Relaxed structures: amorphous Si60Ge34Ba6 oxide

A learned potential made each cell by melting and quenching, and DFT then relaxed it at 0 K.

A cell of the glass, with its volume free (Ba2Ge12O68Si21), relaxed in r2SCAN+rVV10:
103
Lattice="11.7562 0 0 0 11.7562 0 0 0 11.7562" pbc="T T T"
O 5.212 3.719 0.031
O 2.515 6.459 0.08
O 9.043 1.213 0.645
O 0.612 4.725 0.64
O 7.081 5.345 0.77
Si 1.984 5.393 1.188
O 11.181 7.106 1.152
O 6.122 8.305 1.161
O 3.889 1.797 1.442
Si 4.344 3.348 1.363
O 3.02 4.216 1.41
O 10.282 11.063 1.89
Si 9.147 0.429 2.042
O 9.183 5.95 2.139
Si 7.667 5.473 2.278
O 2.603 11.328 2.3
O 7.782 11.321 2.251
O 5.16 11.478 2.286
Si 3.822 0.601 2.531
Si 10.297 7.038 2.521
O 1.697 6.158 2.603
O 4.388 6.787 2.623
Si 5.759 7.707 2.561
O 5.141 3.709 2.734
O 9.818 8.574 2.669
O 0.511 9.797 2.793
Si 10.656 9.915 2.957
Si 6.504 0.053 3.09
O 7.63 4.092 3.129
O 6.855 6.584 3.125
O 9.435 1.369 3.343
O 6.677 1.646 3.266
Si 1.431 11.007 3.361
O 0.677 0.688 3.588
Si 6.38 3.175 3.613
Ge 3.019 6.544 3.647
O 5.642 8.686 3.882
O 10.889 6.573 3.952
O 3.779 1.223 4.059
O 10.405 10.377 4.496
O 6.441 11.148 4.549
O 1.309 3.39 4.594
O 2.94 7.954 4.638
O 3.214 5.211 4.805
O 1.982 10.518 4.807
Ge 0.79 1.756 4.976
O 7.97 9.109 4.952
Si 6.399 9.589 4.996
Ge 9.429 1.437 5.107
O 6.069 3.299 5.215
O 8.515 2.841 5.619
Si 1.909 4.55 5.575
Ge 11.359 6.876 5.605
Ge 1.955 8.985 5.636
O 10.994 1.838 5.735
O 0.283 8.477 5.728
Ge 9.174 10.127 5.722
Ge 3.561 0.818 5.782
O 0.848 5.719 5.899
Ba 5.702 6.401 5.891
O 8.773 0.063 5.987
O 4.265 11.014 6.038
O 1.869 1.096 6.168
Si 7.133 3.002 6.454
O 5.877 9.256 6.482
O 10.126 6.699 6.821
O 4.314 1.886 6.977
O 2.339 3.938 6.997
O 2.591 9.06 7.237
O 6.891 4.373 7.316
O 9.43 9.364 7.262
O 7.141 1.799 7.516
O 4.01 6.765 7.499
Ge 4.908 10.469 7.639
O 7.677 6.709 7.918
Ge 9.251 7.742 7.99
Si 3.484 8.06 8.215
O 6.407 11.16 8.368
Si 3.95 1.439 8.541
Si 7.664 5.181 8.518
O 3.71 11.6 8.519
O 9.106 4.453 8.562
Ge 1.89 3.762 8.666
Si 6.682 0.935 8.816
O 0.133 3.758 8.817
O 4.665 9.083 8.758
O 2.721 2.308 9.165
O 5.347 1.699 9.376
O 2.606 7.747 9.542
Ge 10.363 3.881 9.637
O 2.508 5.06 9.633
O 9.242 7.932 9.671
O 6.783 5.116 9.914
O 7.793 0.841 10.005
O 9.978 2.275 10.181
Si 2.02 6.469 10.282
O 0.389 6.576 10.265
Ba 6.832 8.594 10.549
Si 8.638 1.834 10.977
O 10.016 4.952 11.006
O 7.707 3.106 11.28
Si 6.665 4.312 11.352
Ge 11.302 5.917 11.647

A cell of the glass, with its volume free (Ba2Ge12O68Si21), relaxed in r2SCAN+rVV10:
103
Lattice="11.7309 0 0 0 11.7309 0 0 0 11.7309" pbc="T T T"
O 4.036 4.285 0.097
O 4.97 6.897 0.309
O 10.795 6.934 0.281
O 6.413 9.113 0.382
O 3.826 9.271 0.446
O 11.061 10.185 0.424
O 7.9 1.78 0.89
Si 5.089 8.405 0.9
Si 4.734 5.433 0.966
O 8.226 10.713 1.267
O 6.232 4.932 1.405
Si 11.443 6.642 1.719
O 1.357 6.779 1.705
O 10.344 0.625 1.845
Ge 8.608 0.567 1.917
Si 11.117 10.908 1.867
O 11.143 5.075 2.139
O 0.99 11.134 2.139
O 3.777 5.654 2.256
O 5.065 8.433 2.524
Si 2.417 6.286 2.838
O 10.801 7.639 2.79
Ge 6.666 4.389 2.967
O 10.485 10.151 3.137
O 0.432 2.655 3.442
O 5.846 2.835 3.399
O 7.883 0.855 3.509
O 8.184 3.562 3.456
Ge 0.168 4.375 3.545
O 3.29 10.231 3.558
O 2.852 7.583 3.741
Si 3.982 8.757 3.659
Ge 1.615 10.732 3.7
O 1.716 5.184 3.794
Si 7.296 2.272 4.016
O 6.512 5.767 4.031
Ge 10.947 8.735 4.188
O 1.624 0.51 4.614
O 0.839 9.46 4.609
Si 0.569 1.762 4.794
O 8.986 6.397 4.893
O 10.998 4.634 5.021
O 4.704 8.747 5.092
O 11.484 7.243 5.248
O 10.82 1.302 5.26
Si 7.46 6.105 5.314
O 9.704 9.039 5.409
O 7.02 2.282 5.627
Si 10.425 6.063 5.575
O 7.013 9.951 5.752
O 1.414 2.641 5.875
O 6.771 7.36 6.051
Si 5.968 8.764 6.094
Ba 4.013 1.243 6.188
O 7.546 4.834 6.312
O 5.102 3.903 6.535
Ge 8.632 9.856 6.453
Ba 1.999 7.901 6.649
Si 10.28 0.847 6.741
Si 6.681 3.526 6.665
O 9.083 11.503 6.703
O 2.374 5.247 6.997
O 10.243 5.883 7.173
Ge 1.59 3.675 7.274
O 9.651 2.159 7.448
O 11.591 0.31 7.458
O 5.266 9.059 7.52
O 4.451 6.507 7.716
Ge 4.036 4.722 7.767
O 1.479 9.929 7.841
O 8.48 8.928 7.938
O 3.079 3.112 7.985
O 7.051 3.008 8.134
O 0.153 3.7 8.218
O 4.796 0.731 8.361
Si 0.958 11.309 8.399
O 2.172 0.672 8.51
Ge 10.69 4.931 8.556
Ge 5.043 7.807 8.73
Ge 8.634 2.657 8.766
O 9.358 4.142 9.346
O 4.825 4.51 9.335
Si 3.586 0.638 9.374
Si 8.073 8.42 9.424
O 6.591 7.73 9.504
O 11.408 6.08 9.642
O 3.698 8.341 9.704
O 0.212 11.198 9.862
O 8.419 1.508 10.038
O 9.027 7.213 9.964
O 11.085 8.689 10.017
O 3.524 10.982 10.232
Si 10.576 7.226 10.443
O 8.208 9.701 10.426
O 3.545 1.87 10.475
Ge 4.595 3.246 10.521
Si 3.158 9.511 10.723
Si 0.126 9.885 10.779
O 6.182 2.651 10.921
O 1.603 9.298 11.041
Si 7.228 1.475 11.16
O 6.627 11.687 11.189
Si 7.373 10.317 11.668

A cell of the glass, with its volume free (Ba2Ge11O64Si20), relaxed in r2SCAN+rVV10:
97
Lattice="11.3056 0 0 0 11.3056 0 0 0 11.3056" pbc="T T T"
O 9.288 6.605 0.025
Si 10.589 0.034 0.067
O 4.6 5.321 0.205
Si 1.891 10.184 0.159
O 2.249 4.178 0.583
Si 0.662 3.887 0.677
O 6.712 6.765 0.858
O 0.607 10.857 0.863
O 9.746 0.95 1.103
O 4.256 7.739 1.051
O 5.61 11.06 1.11
Si 5.186 6.43 1.241
Ge 8.331 6.854 1.44
O 2.931 9.962 1.369
O 0.57 2.467 1.483
O 11.155 4.968 1.567
Ba 3.59 1.845 1.759
Si 10.496 1.881 2.177
Si 3.713 8.776 2.165
O 8.792 8.286 2.279
O 9.542 3.122 2.543
O 8.726 5.584 2.57
Si 10.025 4.661 2.717
O 5.135 5.936 2.763
O 4.959 9.324 3.006
Ge 5.971 10.821 3.014
O 2.614 8.038 3.118
O 7.746 10.511 3.102
O 5.427 1.127 3.28
O 10.981 1.077 3.472
Si 8.533 9.178 3.611
O 4.031 3.464 3.842
Ge 4.453 5.075 4.121
O 10.729 4.752 4.165
O 10.023 9.371 4.31
Si 2.304 7.398 4.569
O 0.748 6.928 4.743
O 7.603 8.431 4.731
O 3.168 6.062 4.816
O 5.759 10.616 4.98
Ge 0.121 1.35 5.119
O 1.585 2.286 5.363
O 5.717 5.233 5.361
Si 11.199 5.714 5.377
Ba 5.131 1.815 5.647
O 0.459 11.031 5.599
O 2.572 8.561 5.676
Ge 6.319 9.16 5.706
Si 10.599 9.89 5.743
O 10.182 2.245 5.936
O 9.893 6.288 6.143
O 5.248 7.834 6.121
O 9.316 10.622 6.379
O 0.735 4.848 6.477
Si 5.757 6.348 6.545
Ge 1.633 3.389 6.743
O 8.153 3.998 6.654
O 0.042 8.905 6.815
O 3.347 3.698 6.912
O 7.677 1.203 6.993
Ge 8.892 2.485 7.08
O 7.27 6.597 7.06
Ge 8.667 5.607 7.181
Ge 1.783 8.888 7.183
O 6.915 9.856 7.235
Si 8.091 10.942 7.364
O 4.871 5.734 7.767
O 2.552 10.296 7.884
O 1.05 2.49 8.132
Si 4.235 4.312 8.157
O 2.058 7.625 8.356
O 4.037 1.022 8.532
O 5.386 3.19 8.479
O 9.503 2.667 8.69
O 9.182 5.619 8.843
O 8.664 10.865 8.86
Si 3.407 10.939 9.105
O 9.011 8.227 9.241
Ge 11.099 2.452 9.345
O 3.195 4.493 9.366
Si 5.041 1.937 9.531
O 11.267 6.918 9.708
O 6.304 0.921 9.835
Si 9.669 6.847 9.79
O 4.601 10.034 9.761
Si 1.454 7.467 9.856
Si 8.631 9.643 9.917
O 11.067 0.88 10.073
O 2.456 11.271 10.398
O 0.018 3.738 10.505
O 1.462 8.874 10.646
O 7.194 9.545 10.625
O 2.323 6.458 10.735
O 4.347 2.442 10.837
Ge 5.921 10.735 10.755
Si 3.148 5.082 10.863
O 9.776 10.017 10.99

A cell of the glass, with its volume free (Ba2Ge12O66Si20), relaxed in r2SCAN+rVV10:
100
Lattice="11.4894 0 0 0 11.4894 0 0 0 11.4894" pbc="T T T"
O 9.412 3.53 0.017
Si 2.855 11.407 0.07
O 3.411 9.893 0.295
O 6.028 0.001 0.387
O 1.272 11.316 0.387
O 6.128 6.363 0.735
Si 0.249 7.187 0.715
O 1.378 8.371 0.681
O 8.13 8.165 0.936
O 10.902 1.327 0.994
O 1.001 5.839 1.001
Ge 2.072 4.413 1.116
O 3.574 0.793 1.209
O 3.819 5.003 1.253
Si 2.812 8.772 1.295
Ge 9.803 2.604 1.43
Si 4.738 6.237 1.544
O 3.91 7.61 1.472
Si 5.129 0.611 1.596
O 5.626 2.119 1.874
O 10.732 7.761 1.914
O 8.45 1.656 2.052
Ge 9.058 7.761 2.34
O 7.221 4.177 2.386
Ge 7.062 2.482 2.724
O 10.367 3.641 2.696
Ba 11.281 10.48 2.718
O 1.778 3.959 2.792
O 2.484 9.427 2.777
O 8.329 6.35 2.984
O 5.298 11.253 2.958
O 5.5 6.068 3.169
Si 7.114 5.409 3.375
O 0.883 6.541 3.738
O 9.11 8.914 3.685
O 11.129 1.557 4.1
O 3.661 7.567 4.119
Si 10.736 3.126 4.219
Ge 1.66 4.99 4.279
Si 2.943 8.992 4.309
O 6.948 2.295 4.437
O 3.481 4.968 4.546
Si 4.402 6.251 4.574
Si 5.09 11.193 4.576
O 4.03 10.008 4.875
O 0.364 3.972 4.989
O 7.158 5.095 4.959
O 9.361 3.264 5.109
O 11.099 10.57 5.13
O 6.545 10.74 5.132
O 2.006 0.678 5.202
O 4.543 1.066 5.245
Si 9.149 8.498 5.311
O 1.658 8.804 5.258
Ge 0.719 7.3 5.358
Ge 0.287 0.584 5.481
O 7.885 7.49 5.514
Si 8.131 2.331 5.557
O 8.674 0.8 5.668
O 10.521 7.731 5.676
O 5.351 6.591 5.827
O 1.58 5.955 6.066
Si 6.941 6.317 6.05
Si 3.177 1.302 6.18
O 8.713 9.738 6.246
Si 7.764 11.028 6.154
O 2.905 2.715 6.81
O 0.043 1.535 6.963
O 7.483 2.742 7.002
O 3.356 0.104 7.349
O 7.19 6.037 7.592
O 7.094 11.476 7.567
Ge 6.897 1.601 8.215
Ba 1.534 4.408 8.251
Ge 10.707 1.329 8.448
O 9.708 11.398 8.511
O 0.626 6.955 8.576
O 5.24 1.809 8.694
O 10.065 2.966 8.709
O 9.579 6.322 8.725
Ge 4.216 0.372 8.804
Si 8.033 6.021 8.973
O 10.102 8.862 9.11
Si 10.77 7.345 9.268
O 5.23 10.504 9.268
O 7.771 4.542 9.57
O 7.805 1.771 9.729
Si 9.512 10.243 9.667
O 0.282 1.238 9.842
Ge 8.793 3.209 9.909
O 7.45 7.073 10.047
O 3.069 0.521 10.101
O 7.965 10.186 10.123
Ge 6.297 10.311 10.618
O 10.796 7.159 10.91
O 10.378 10.76 10.977
Si 11.445 0.477 11.213
O 1.848 3.509 11.206
O 5.891 8.76 11.276
Si 6.938 7.565 11.48

A cell of the glass, with its volume free (Ba2Ge11O64Si20), relaxed in r2SCAN+rVV10:
97
Lattice="11.3911 0 0 0 11.3911 0 0 0 11.3911" pbc="T T T"
O 10.187 0.646 0.142
O 8.235 3.462 0.072
O 5.349 4.069 0.099
O 5.976 1.647 0.477
O 10.43 8.809 0.458
O 1.593 0.22 0.559
O 7.741 9.076 0.591
Ge 4.464 2.614 0.954
Si 2.183 6.323 1.132
O 1.446 7.793 1.251
Si 8.611 4.018 1.548
O 8.736 5.611 1.647
O 1.339 5.141 1.742
Si 11.377 8.325 1.666
Ba 8.352 0.532 1.798
O 5.704 7.81 1.83
Si 2.067 0.952 1.907
O 3.627 1.315 1.882
O 9.973 3.273 1.994
O 3.579 6.279 2.032
Si 7.04 8.685 2
O 1.155 2.326 2.206
O 10.654 7.158 2.534
O 0.024 9.683 2.525
O 4.711 3.442 2.58
O 7.421 3.534 2.572
Si 9.164 6.657 2.809
Si 4.864 6.826 2.793
O 8.162 7.921 2.84
O 6.639 10.035 2.813
Si 11.092 2.54 2.888
O 1.825 0.059 3.247
O 10.511 1.107 3.327
Si 6.043 4.03 3.284
O 5.852 5.643 3.313
Si 0.951 10.188 3.729
Ba 2.48 4.3 3.751
O 4.258 10.135 3.939
O 4.264 7.53 4.133
O 1.93 8.942 4.081
O 5.998 0.737 4.19
Si 5.822 10.517 4.158
O 11.345 3.398 4.274
O 8.957 5.982 4.255
O 8.659 11.216 4.508
Si 3.462 8.881 4.586
Si 10.113 0.316 4.771
O 6.054 3.494 4.825
O 11.344 10.601 4.942
Ge 5.69 1.901 5.451
O 6.162 9.759 5.535
O 10.232 7.734 5.618
Si 8.892 6.772 5.679
O 3.978 1.856 5.775
Si 11.351 2.823 5.833
O 10.453 1.492 5.894
O 7.602 7.697 5.959
O 1.549 2.652 6.127
O 3.349 8.892 6.175
O 8.773 5.567 6.724
Si 6.599 8.721 6.696
O 10.861 3.995 6.81
O 6.62 1.556 6.855
Ge 2.733 1.674 6.995
Ge 10.642 8.744 6.992
O 2.059 0.082 7.11
O 9.838 10.295 7.182
O 0.929 8.932 7.347
O 5.416 7.869 7.44
Si 9.515 4.444 7.587
O 8.591 3.152 7.69
Ge 3.721 8.196 7.722
O 7.189 9.598 7.912
Si 7.523 2.038 8.104
O 2.888 6.714 8.15
O 9.868 7.701 8.173
Ge 1.671 10.234 8.298
Ge 8.593 10.475 8.398
O 3.296 2.26 8.531
O 8.284 0.753 8.707
O 3.182 9.461 8.83
O 9.864 5.127 9.009
O 1.7 4.431 9.111
O 6.564 2.702 9.221
Si 10.17 6.675 9.384
Ge 1.934 6.104 9.507
O 0.566 10.618 9.57
O 0.763 1.958 9.811
Ge 2.222 2.91 9.802
O 0.348 6.825 9.781
O 9.047 9.842 9.929
O 9.079 7.168 10.502
Ge 0.298 0.531 10.777
Ge 6.612 3.033 10.913
O 2.781 6.277 11
Si 9.05 8.707 11.043
O 2.992 2.9 11.344

A cell of the glass, with its volume free (Ba2Ge11O64Si20), relaxed in r2SCAN+rVV10:
97
Lattice="11.6028 0 0 0 11.6028 0 0 0 11.6028" pbc="T T T"
O 6.671 6.48 0.063
Ba 2.37 9.982 0.302
Ge 6.432 10.269 0.507
O 9.205 6.896 0.608
O 2.76 0.889 0.661
O 7.461 8.905 0.706
Ge 9.362 1.009 0.937
Ge 1.587 4.534 1.046
Si 7.666 7.313 1.029
Ge 10.145 3.896 1.45
O 7.893 1.815 1.488
O 10.614 2.16 1.512
O 11.541 4.877 1.717
O 9.348 11.054 1.733
O 0.605 10.78 1.783
O 5.87 10.818 2.044
O 2.566 3.998 2.297
O 7.219 6.953 2.512
O 8.835 4.024 2.627
Ge 10.778 10.553 2.661
Ba 1.647 1.59 2.793
Si 7.979 2.666 2.898
O 3.504 10.144 3.232
O 10.534 8.95 3.316
Si 4.928 11.023 3.327
O 4.679 1.013 3.547
O 6.51 2.926 3.504
O 10.879 0.175 3.961
O 8.766 1.779 4
Si 7.354 7.247 4.102
O 7.745 8.877 4.281
Si 5.431 2.172 4.439
O 8.893 6.732 4.548
Ge 9.444 8.423 4.576
O 5.316 10.305 4.741
Si 3.885 9.448 4.776
Si 9.88 1.059 4.874
O 4.279 3.24 4.861
O 6.088 6.712 4.874
O 3.992 7.881 4.855
O 1.922 2.074 5.337
O 6.127 1.422 5.716
O 10.818 2.15 5.668
Si 3.089 3.049 5.936
O 2.865 10.07 5.862
O 9.178 0.161 6.009
Si 4.91 7.016 6.08
O 10.146 8.906 6.09
Ge 0.631 1.573 6.494
O 2.338 4.362 6.473
O 0.731 11.429 6.468
O 3.419 6.666 6.869
O 5.426 8.354 6.913
O 5.719 5.805 7.025
O 3.844 2.145 7.1
Si 1.925 10.503 7.074
Ge 6.22 1.65 7.455
O 8.027 8.1 7.479
Si 9.1 0.22 7.617
Si 9.453 8.829 7.552
O 6.269 3.341 7.674
Si 2.799 5.418 7.651
O 1.245 9.255 7.834
O 7.771 1.02 8.044
O 1.274 2.166 7.996
Si 6.546 8.509 8.029
Si 5.518 4.69 8.146
O 9.188 10.311 8.162
O 2.755 11.335 8.222
O 10.457 0.893 8.288
Ge 2.891 1.48 8.42
O 6.52 10.076 8.442
O 3.925 4.567 8.466
O 10.547 8.151 8.545
O 1.617 5.774 8.728
O 5.256 0.838 8.75
Si 0.272 8.905 9.074
O 6.305 7.642 9.372
O 6.182 5.009 9.579
Ge 5.986 11.135 9.685
O 8.52 6.178 9.81
Ge 11.035 0.322 9.867
O 3.21 2.11 9.98
O 11.464 10.209 9.95
Si 6.916 6.323 10.078
O 1.126 7.965 10.105
Si 1.058 6.307 10.163
O 0.985 0.845 10.385
O 11.094 5.987 10.38
O 9.685 0.804 10.843
O 5.024 10.19 10.933
Si 9.604 5.868 10.973
O 7.175 11.445 10.997
Si 2.096 1.798 11.14
O 9.434 4.333 11.511
O 1.9 5.85 11.471
O 1.296 3.134 11.568
